Relaxed structures from a DFT study of the gas-phase ligand exchange RhCl3 + Al(C2H5)3 → Rh(C2H5)Cl2 + Al(C2H5)2Cl

They can include metastable forms and fragments. Learned potentials proposed many of the starting structures.

A free molecule (2 C, 2 Cl, 5 H and 1 Rh atoms, singlet), relaxed in ωB97X-D3(BJ):
10
pbc="F F F"
Rh -0.809 0.313 0.984
C -0.225 -0.569 -0.668
H -0.561 -1.617 -0.688
H -0.499 -0.019 -1.575
C 1.131 -0.31 -0.094
H 1.722 -1.207 0.136
H 1.713 0.447 -0.636
H 1.043 0.191 0.96
Cl -2.974 0.396 1.348
Cl -0.541 2.374 0.233

A free molecule (2 C, 2 Cl, 5 H and 1 Rh atoms, triplet), relaxed in ωB97X-D3(BJ):
10
pbc="F F F"
Rh -0.356 -1.291 1.143
C 0.688 -0.072 -0.077
H 1.475 0.393 0.529
H 1.125 -0.798 -0.782
C -0.255 0.92 -0.717
H -1.055 0.42 -1.283
H -0.709 1.585 0.033
H 0.312 1.552 -1.424
Cl -1.234 -2.662 -0.365
Cl 0.009 -0.047 2.944

The products' complex (1 Al, 6 C, 3 Cl, 15 H and 1 Rh atoms, singlet), relaxed in ωB97X-D3(BJ):
26
pbc="F F F"
Rh 1.083 -0.217 -1.224
Cl 1.542 1.555 -2.538
Cl 0.616 -2.199 0.11
Cl -1.121 -1.04 -2.585
Al -1.121 -0.965 -0.442
C 2.681 0.17 -0.08
H 2.889 1.249 -0.087
H 2.486 -0.168 0.95
C 3.793 -0.622 -0.751
H 3.946 -0.295 -1.792
H 3.589 -1.706 -0.747
H 4.751 -0.472 -0.223
C -0.053 0.96 0.04
H 0.709 1.669 0.381
H -0.344 0.454 0.992
C -1.222 1.751 -0.566
H -2.078 1.143 -0.909
H -1.623 2.454 0.182
H -0.871 2.309 -1.442
C -2.72 -1.153 0.626
H -3.573 -0.701 0.09
H -2.936 -2.237 0.658
C -2.625 -0.598 2.054
H -3.533 -0.808 2.642
H -1.775 -1.034 2.605
H -2.487 0.497 2.057

An intermediate (1 Al, 6 C, 3 Cl, 15 H and 1 Rh atoms, singlet), relaxed in ωB97X-D3(BJ):
26
pbc="F F F"
Rh -1.138 1.029 1.685
Cl -0.68 2.841 0.068
Cl -3.338 1.575 1.908
Cl -1.326 -0.595 3.235
Al 0.296 0.899 -0.146
C 1.101 0.677 1.716
H 1.029 1.058 2.743
H 1.828 1.4 1.263
C 1.688 -0.739 1.705
H 1.859 -1.125 0.685
H 1.001 -1.428 2.216
H 2.661 -0.777 2.221
C 1.307 0.364 -1.703
H 2.377 0.489 -1.457
H 1.104 1.104 -2.497
C 1.053 -1.057 -2.231
H 1.29 -1.825 -1.477
H 0.001 -1.202 -2.523
H 1.668 -1.277 -3.119
C -1.536 -0.359 0.212
H -2.235 -0.99 0.771
H -0.685 -1.051 0.007
C -2.194 0.155 -1.071
H -2.572 -0.703 -1.649
H -3.03 0.819 -0.816
H -1.526 0.718 -1.747

The reactants' complex (1 Al, 6 C, 3 Cl, 15 H and 1 Rh atoms, singlet), relaxed in ωB97X-D3(BJ):
26
pbc="F F F"
Rh -0.011 -0.924 -2.006
Cl 1.724 -1.341 -3.383
Cl -0.571 -3.011 -1.419
Cl -1.389 -0.654 -3.78
Al -0.026 0.145 0.068
C -1.83 -0.296 -0.686
H -2.317 -1.098 -1.246
H -2.003 -0.639 0.37
C -2.516 1.052 -0.947
H -3.58 1.017 -0.663
H -2.459 1.28 -2.02
H -2.063 1.894 -0.397
C 0.247 1.7 1.185
H -0.593 1.76 1.902
H 0.137 2.594 0.546
C 1.592 1.744 1.926
H 2.442 1.76 1.226
H 1.679 2.641 2.56
H 1.731 0.87 2.584
C 1.502 -1.094 -0.283
H 1.974 -1.873 -0.884
H 2.264 -0.299 -0.176
C 1.101 -1.688 1.096
H 1.97 -1.786 1.763
H 0.373 -1.091 1.71
H 0.622 -2.663 0.953
